Relaxed crystal structures

La15Cu16SnO48 (P1), relaxed in r2SCAN+U:
{"group": "P1", "cell": {"a": 10.882, "b": 10.859, "c": 10.879, "alpha": 119.27, "beta": 60.72, "gamma": 119.01}, "sites": [["Sn", "1a", 0.1462, 0.3511, 0.1478], ["La", "1a", 0.3766, 0.1235, 0.375], ["La", "1a", 0.1223, 0.3762, 0.6273], ["La", "1a", 0.38, 0.1192, 0.8667], ["La", "1a", 0.1246, 0.8721, 0.1225], ["La", "1a", 0.3846, 0.6327, 0.3777], ["La", "1a", 0.1266, 0.8761, 0.6228], ["La", "1a", 0.3693, 0.6238, 0.8801], ["La", "1a", 0.6263, 0.3789, 0.1247], ["La", "1a", 0.8652, 0.1182, 0.3831], ["La", "1a", 0.624, 0.3748, 0.6238], ["La", "1a", 0.8774, 0.13, 0.8768], ["La", "1a", 0.6223, 0.8729, 0.1266], ["La", "1a", 0.8765, 0.6199, 0.368], ["La", "1a", 0.627, 0.8728, 0.6281], ["La", "1a", 0.8717, 0.6274, 0.877], ["Cu", "1a", 0.0027, 0.0056, -0.0004], ["Cu", "1a", 0.2529, 0.2453, 0.2545], ["Cu", "1a", 0.0012, -0.0021, 0.5006], ["Cu", "1a", 0.2395, 0.2495, 0.7581], ["Cu", "1a", -0.0019, 0.501, -0.0018], ["Cu", "1a", 0.2492, 0.7409, 0.2421], ["Cu", "1a", -0.0007, 0.4963, 0.4937], ["Cu", "1a", 0.2492, 0.749, 0.7478], ["Cu", "1a", 0.502, -0.0004, 0.0011], ["Cu", "1a", 0.7563, 0.2559, 0.2494], ["Cu", "1a", 0.5, 0, 0.5012], ["Cu", "1a", 0.7479, 0.2523, 0.7518], ["Cu", "1a", 0.4942, 0.4991, -0.0009], ["Cu", "1a", 0.7528, 0.7529, 0.2508], ["Cu", "1a", 0.5001, 0.4993, 0.503], ["Cu", "1a", 0.751, 0.7503, 0.7489], ["O", "1a", 0.4087, 0.1552, 0.1283], ["O", "1a", 0.0904, 0.3355, 0.3641], ["O", "1a", 0.3454, 0.3731, 0.4084], ["O", "1a", 0.1614, 0.1346, 0.0932], ["O", "1a", 0.1275, 0.0905, 0.3449], ["O", "1a", 0.3591, 0.403, 0.1635], ["O", "1a", 0.3984, 0.1527, 0.6355], ["O", "1a", 0.0902, 0.3466, 0.8537], ["O", "1a", 0.2947, 0.3667, 0.9409], ["O", "1a", 0.157, 0.1251, 0.5932], ["O", "1a", 0.1141, 0.0882, 0.8398], ["O", "1a", 0.381, 0.4038, 0.6617], ["O", "1a", 0.4098, 0.6564, 0.1159], ["O", "1a", 0.096, 0.8388, 0.3812], ["O", "1a", 0.3499, 0.8667, 0.3972], ["O", "1a", 0.1501, 0.6403, 0.0943], ["O", "1a", 0.1267, 0.5588, 0.307], ["O", "1a", 0.3724, 0.9022, 0.1539], ["O", "1a", 0.402, 0.651, 0.6266], ["O", "1a", 0.0974, 0.8492, 0.875], ["O", "1a", 0.3494, 0.8784, 0.9007], ["O", "1a", 0.1557, 0.6226, 0.5872], ["O", "1a", 0.1219, 0.6009, 0.8464], ["O", "1a", 0.3757, 0.8966, 0.6475], ["O", "1a", 0.939, 0.1919, 0.1284], ["O", "1a", 0.5954, 0.3445, 0.3739], ["O", "1a", 0.8407, 0.3818, 0.4087], ["O", "1a", 0.6578, 0.1159, 0.0977], ["O", "1a", 0.633, 0.1009, 0.3493], ["O", "1a", 0.8556, 0.4026, 0.1486], ["O", "1a", 0.9018, 0.1529, 0.6237], ["O", "1a", 0.5868, 0.3461, 0.8765], ["O", "1a", 0.844, 0.3836, 0.9015], ["O", "1a", 0.6465, 0.1228, 0.605], ["O", "1a", 0.6271, 0.1004, 0.8514], ["O", "1a", 0.8744, 0.4031, 0.6505], ["O", "1a", 0.9024, 0.6551, 0.1238], ["O", "1a", 0.6043, 0.8539, 0.3774], ["O", "1a", 0.8493, 0.8752, 0.4041], ["O", "1a", 0.6542, 0.6297, 0.1047], ["O", "1a", 0.6226, 0.5996, 0.3502], ["O", "1a", 0.8782, 0.911, 0.1545], ["O", "1a", 0.9096, 0.6556, 0.6184], ["O", "1a", 0.5939, 0.8433, 0.8734], ["O", "1a", 0.8445, 0.8781, 0.9084], ["O", "1a", 0.6569, 0.6266, 0.5936], ["O", "1a", 0.6279, 0.5954, 0.8422], ["O", "1a", 0.874, 0.907, 0.6571]]}

La15Cu16InO48 (R3), relaxed in r2SCAN+U:
{"group": "R3", "cell": {"a": 10.994, "c": 26.4}, "sites": [["La", "3a", 0, 0, 0], ["La", "3a", 0, 0, 0.2477], ["La", "3a", 0, 0, 0.4984], ["La", "9b", 0.0038, 0.5028, 0.9986], ["La", "9b", 0.0073, 0.505, 0.4989], ["La", "9b", 0.1659, 0.8319, 0.0829], ["La", "9b", 0.1675, 0.335, 0.5828], ["Cu", "3a", 0, 0, 0.1246], ["Cu", "3a", 0, 0, 0.3738], ["Cu", "3a", 0, 0, 0.6217], ["Cu", "3a", 0, 0, 0.8753], ["Cu", "9b", 0.0006, 0.5001, 0.8733], ["Cu", "9b", 0.0046, 0.503, 0.375], ["Cu", "9b", 0.1664, 0.3335, 0.958], ["Cu", "9b", 0.1685, 0.8295, 0.4574], ["In", "3a", 0, 0, 0.7321], ["O", "9b", 0.0014, 0.7233, 0.2498], ["O", "9b", 0.0018, 0.7191, 0.7502], ["O", "9b", 0.0016, 0.7797, 0.499], ["O", "9b", 0.0505, 0.888, 0.6659], ["O", "9b", 0.051, 0.8853, 0.1662], ["O", "9b", 0.0525, 0.3853, 0.6676], ["O", "9b", 0.0546, 0.3846, 0.1625], ["O", "9b", 0.0561, 0.1656, 0.9182], ["O", "9b", 0.0586, 0.1712, 0.4144], ["O", "9b", 0.1097, 0.4424, 0.9153], ["O", "9b", 0.1109, 0.6681, 0.6663], ["O", "9b", 0.1392, 0.4717, 0.4161], ["O", "9b", 0.1663, 0.0533, 0.5808], ["O", "9b", 0.166, 0.1086, 0.3319], ["O", "9b", 0.1696, 0.0549, 0.0831], ["O", "9b", 0.1757, 0.1136, 0.8388]]}

LaCuO3 (R-3c), relaxed in HSEsol:
{"group": "R-3c", "cell": {"a": 5.433, "c": 13.023}, "sites": [["La", "6a", 0, 0, 0.25], ["Cu", "6b", 0, 0, 0], ["O", "18e", 0.4466, 0, 0.25]]}

La15Cu16AlO48 (R3), relaxed in r2SCAN+U:
{"group": "R3", "cell": {"a": 10.958, "c": 26.452}, "sites": [["La", "3a", 0, 0, 0], ["La", "3a", 0, 0, 0.2463], ["La", "3a", 0, 0, 0.497], ["La", "9b", 0.0059, 0.5044, 0.9979], ["La", "9b", 0.0098, 0.5072, 0.4981], ["La", "9b", 0.1663, 0.832, 0.0821], ["La", "9b", 0.1679, 0.8318, 0.5824], ["Cu", "3a", 0, 0, 0.1237], ["Cu", "3a", 0, 0, 0.3728], ["Cu", "3a", 0, 0, 0.6194], ["Cu", "3a", 0, 0, 0.8754], ["Cu", "9b", 0.0006, 0.4996, 0.872], ["Cu", "9b", 0.0111, 0.506, 0.3752], ["Cu", "9b", 0.166, 0.3335, 0.9575], ["Cu", "9b", 0.1709, 0.826, 0.456], ["Al", "3a", 0, 0, 0.7194], ["O", "9b", 0.0019, 0.7244, 0.2491], ["O", "9b", 0.003, 0.7805, 0.4984], ["O", "9b", 0.0052, 0.7186, 0.7511], ["O", "9b", 0.0436, 0.8909, 0.6678], ["O", "9b", 0.0498, 0.8845, 0.1655], ["O", "9b", 0.0517, 0.382, 0.6674], ["O", "9b", 0.0527, 0.382, 0.1595], ["O", "9b", 0.0569, 0.1648, 0.9187], ["O", "9b", 0.062, 0.1741, 0.4129], ["O", "9b", 0.1086, 0.4407, 0.914], ["O", "9b", 0.1089, 0.6694, 0.6657], ["O", "9b", 0.1663, 0.052, 0.5794], ["O", "9b", 0.1658, 0.106, 0.3308], ["O", "9b", 0.1657, 0.4937, 0.4131], ["O", "9b", 0.1715, 0.0551, 0.0823], ["O", "9b", 0.1778, 0.1125, 0.8403]]}

La15Cu16ScO48 (R3), relaxed in r2SCAN+U:
{"group": "R3", "cell": {"a": 10.986, "c": 26.391}, "sites": [["La", "3a", 0, 0, 0], ["La", "3a", 0, 0, 0.2474], ["La", "3a", 0, 0, 0.4983], ["La", "9b", 0.0042, 0.5027, 0.9987], ["La", "9b", 0.0078, 0.5052, 0.4986], ["La", "9b", 0.166, 0.8317, 0.0828], ["La", "9b", 0.1679, 0.832, 0.5826], ["Cu", "3a", 0, 0, 0.1244], ["Cu", "3a", 0, 0, 0.3736], ["Cu", "3a", 0, 0, 0.6217], ["Cu", "3a", 0, 0, 0.8751], ["Cu", "9b", 0.0005, 0.5, 0.8732], ["Cu", "9b", 0.0055, 0.503, 0.3751], ["Cu", "9b", 0.1665, 0.3334, 0.9579], ["Cu", "9b", 0.1691, 0.8296, 0.4571], ["Sc", "3a", 0, 0, 0.7291], ["O", "9b", 0.0016, 0.7233, 0.2497], ["O", "9b", 0.0022, 0.7801, 0.4991], ["O", "9b", 0.003, 0.7198, 0.7507], ["O", "9b", 0.0479, 0.89, 0.6678], ["O", "9b", 0.0507, 0.8849, 0.166], ["O", "9b", 0.053, 0.3851, 0.6672], ["O", "9b", 0.0546, 0.3843, 0.1621], ["O", "9b", 0.0568, 0.1655, 0.918], ["O", "9b", 0.0593, 0.1712, 0.4143], ["O", "9b", 0.1098, 0.4422, 0.915], ["O", "9b", 0.1103, 0.6687, 0.6662], ["O", "9b", 0.1422, 0.4725, 0.4148], ["O", "9b", 0.1664, 0.0528, 0.5811], ["O", "9b", 0.1661, 0.1081, 0.3318], ["O", "9b", 0.1695, 0.0544, 0.0829], ["O", "9b", 0.1753, 0.1125, 0.8385]]}

La15LuCu16O48 (R3), relaxed in r2SCAN+U:
{"group": "R3", "cell": {"a": 11, "c": 26.329}, "sites": [["La", "3a", 0, 0, 0], ["La", "3a", 0, 0, 0.2485], ["La", "3a", 0, 0, 0.4994], ["La", "9b", 0.0026, 0.5015, 0.9993], ["La", "9b", 0.0051, 0.5032, 0.499], ["La", "9b", 0.1661, 0.8321, 0.0831], ["La", "9b", 0.1677, 0.3354, 0.5827], ["Lu", "3a", 0, 0, 0.7383], ["Cu", "3a", 0, 0, 0.1247], ["Cu", "3a", 0, 0, 0.3743], ["Cu", "3a", 0, 0, 0.6237], ["Cu", "3a", 0, 0, 0.8747], ["Cu", "9b", 0.0002, 0.5, 0.8742], ["Cu", "9b", 0.0031, 0.5017, 0.3752], ["Cu", "9b", 0.1665, 0.3334, 0.9581], ["Cu", "9b", 0.1681, 0.8314, 0.4577], ["O", "9b", 0.0011, 0.7226, 0.25], ["O", "9b", 0.0016, 0.7203, 0.7505], ["O", "9b", 0.0016, 0.7795, 0.4998], ["O", "9b", 0.0494, 0.8898, 0.6688], ["O", "9b", 0.0524, 0.8861, 0.1663], ["O", "9b", 0.054, 0.3863, 0.667], ["O", "9b", 0.0551, 0.3863, 0.1642], ["O", "9b", 0.0563, 0.1661, 0.9172], ["O", "9b", 0.0574, 0.1693, 0.4154], ["O", "9b", 0.1107, 0.4434, 0.9157], ["O", "9b", 0.111, 0.6681, 0.6663], ["O", "9b", 0.1299, 0.4619, 0.416], ["O", "9b", 0.1665, 0.0533, 0.5825], ["O", "9b", 0.1665, 0.1095, 0.3326], ["O", "9b", 0.1682, 0.0544, 0.0831], ["O", "9b", 0.1707, 0.1116, 0.8357]]}

La15YCu16O48 (Cm), relaxed in r2SCAN+U:
{"group": "Cm", "cell": {"a": 15.471, "b": 15.408, "c": 10.894, "beta": 134.72}, "sites": [["La", "2a", 0, 0, 0], ["La", "2a", 0.0007, 0, 0.5013], ["La", "2a", 0.2472, 0, 0.497], ["La", "2a", 0.2486, 0, 0.9987], ["La", "2a", 0.4996, 0, 0.9982], ["La", "2a", 0.5048, 0, 0.5021], ["La", "2a", 0.7468, 0, 0.9965], ["La", "4b", 0.251, 0.2494, 0.0204], ["La", "4b", 0.252, 0.251, 0.5228], ["La", "4b", 0.4958, 0.2513, 0.5167], ["La", "4b", 0.498, 0.2494, 0.018], ["Y", "2a", 0.7419, 0, 0.4783], ["Cu", "4b", 0.0017, 0.376, 0.2615], ["Cu", "4b", 0.2484, 0.125, 0.7583], ["Cu", "4b", 0.2489, 0.3752, 0.2587], ["Cu", "4b", 0.2499, 0.1246, 0.2598], ["Cu", "4b", 0.2504, 0.3757, 0.759], ["Cu", "4b", 0.4969, 0.3764, 0.7581], ["Cu", "4b", 0.499, 0.1252, 0.7578], ["Cu", "4b", 0.4993, 0.3747, 0.2591], ["O", "2a", 0.2798, 0, 0.792], ["O", "2a", 0.283, 0, 0.296], ["O", "2a", 0.4668, 0, 0.2279], ["O", "2a", 0.4682, 0, 0.7291], ["O", "2a", 0.7802, 0, 0.2983], ["O", "2a", 0.7824, 0, 0.8027], ["O", "2a", 0.9523, 0, 0.7164], ["O", "2a", 0.9674, 0, 0.2288], ["O", "4b", 0.0304, 0.2493, 0.7877], ["O", "4b", 0.0324, 0.251, 0.2908], ["O", "4b", 0.1129, 0.1069, 0.7387], ["O", "4b", 0.1132, 0.391, 0.7352], ["O", "4b", 0.1143, 0.1082, 0.2388], ["O", "4b", 0.1167, 0.3961, 0.2426], ["O", "4b", 0.1333, 0.1075, 0.5084], ["O", "4b", 0.1337, 0.3919, 0.0081], ["O", "4b", 0.1346, 0.1064, 0.0086], ["O", "4b", 0.144, 0.3985, 0.5107], ["O", "4b", 0.2159, 0.2503, 0.7219], ["O", "4b", 0.2183, 0.2501, 0.2249], ["O", "4b", 0.3618, 0.3595, 0.5088], ["O", "4b", 0.3637, 0.143, 0.5091], ["O", "4b", 0.3636, 0.3565, 0.0096], ["O", "4b", 0.365, 0.142, 0.0097], ["O", "4b", 0.3839, 0.1414, 0.7788], ["O", "4b", 0.3837, 0.3588, 0.2788], ["O", "4b", 0.3872, 0.1415, 0.283], ["O", "4b", 0.3878, 0.3559, 0.7868]]}
